Relaxed surfaces of TeSr5Se4 (R-3m)

Miller indices refer to the conventional cell with roughly a = 4.5 Å, c = 54.6 Å. A slab's termination, or an adsorbate's site, needn't be the most stable one. Unless it was free, the lattice is the bulk crystal's, which may come from another functional.

A (1 0 -1 10) slab (16 Se, 20 Sr and 4 Te atoms), relaxed in r2SCAN+rVV10:
40
Lattice="4.4706 0 0 0 22.3858 0 0 0 25.1039" pbc="T T F"
Te 2.235 6.727 7.521
Sr 0 9.169 7.717
Se 2.235 2.146 7.82
Sr 0 4.324 7.836
Se 2.235 11.384 7.773
Sr 0 13.588 7.949
Se 2.235 15.775 7.896
Se 2.235 20.153 7.87
Sr 0 22.341 7.936
Sr 0 17.963 7.98
Sr 2.235 2.202 10.939
Se 0 4.409 10.928
Sr 2.235 6.599 10.894
Te 0 8.989 10.933
Sr 2.235 11.393 10.895
Se 0 0.001 10.994
Se 0 13.584 11.031
Sr 2.235 15.78 11.024
Se 0 17.983 11.042
Sr 2.235 20.184 10.99
Sr 0 0.035 14.114
Se 2.235 2.237 14.062
Sr 0 4.439 14.08
Se 2.235 6.635 14.073
Se 2.235 20.218 14.11
Sr 0 8.826 14.209
Te 2.235 11.23 14.171
Sr 0 13.62 14.21
Se 2.235 15.81 14.175
Sr 0 18.017 14.165
Sr 2.235 2.256 17.124
Se 0 0.066 17.234
Se 0 4.444 17.208
Sr 2.235 6.632 17.155
Sr 2.235 20.263 17.167
Se 0 8.835 17.331
Sr 2.235 15.895 17.267
Se 0 18.073 17.284
Sr 2.235 11.05 17.387
Te 0 13.492 17.583

A (10-17) slab (24 Se, 30 Sr and 6 Te atoms), relaxed in r2SCAN+rVV10:
60
Lattice="8.9412 0 0 -2.2353 20.4005 0 0 0 25.8141" pbc="T T F"
Te 0.001 0.398 7.257
Sr 2.053 2.67 8.017
Sr 6.891 2.678 7.991
Se 4.47 4.607 8.356
Se 0.001 4.797 8.486
Sr 2.257 6.851 8.912
Sr 6.684 6.835 8.975
Se -0.002 8.95 9.18
Se 4.472 8.953 9.186
Sr 2.229 11.09 9.586
Sr 6.711 11.095 9.578
Se -0.003 13.238 9.811
Se 4.473 13.233 9.807
Sr 2.237 15.366 10.187
Sr 6.703 15.383 10.182
Se 0.016 17.52 10.448
Sr 6.71 19.688 10.372
Se 4.452 17.525 10.458
Sr 2.228 19.584 10.865
Te 6.669 1.672 11.039
Te 2.268 1.675 11.063
Sr 4.482 4.095 11.493
Sr -0.017 4.102 11.551
Se 2.241 6.246 11.908
Se 6.698 6.224 11.988
Sr -0.025 8.426 12.283
Sr 4.495 8.43 12.296
Se 2.234 10.595 12.592
Se 6.707 10.609 12.596
Sr 0.005 12.773 12.908
Sr 4.466 12.771 12.906
Se 2.236 14.949 13.222
Se 6.705 14.935 13.218
Sr -0.025 17.113 13.518
Sr 4.495 17.118 13.531
Se 6.714 19.32 13.826
Se 2.229 19.298 13.906
Sr 2.224 1.049 14.321
Sr 6.723 1.042 14.263
Te 0.037 3.471 14.775
Te 4.438 3.468 14.751
Sr 2.243 5.96 14.949
Sr 6.702 5.856 15.442
Se 0.018 8.018 15.356
Se 4.454 8.024 15.366
Sr 2.233 10.178 15.627
Sr 6.709 10.161 15.632
Se -0.002 12.31 16.007
Se 4.473 12.305 16.003
Sr 6.7 14.449 16.236
Sr 2.241 14.454 16.229
Se -0.002 16.591 16.628
Se 4.473 16.594 16.634
Sr 6.728 18.709 16.839
Sr 2.213 18.693 16.902
Se 6.705 0.347 17.328
Se 2.236 0.537 17.458
Sr -0.185 2.465 17.823
Sr 4.653 2.474 17.797
Te 6.705 4.746 18.557
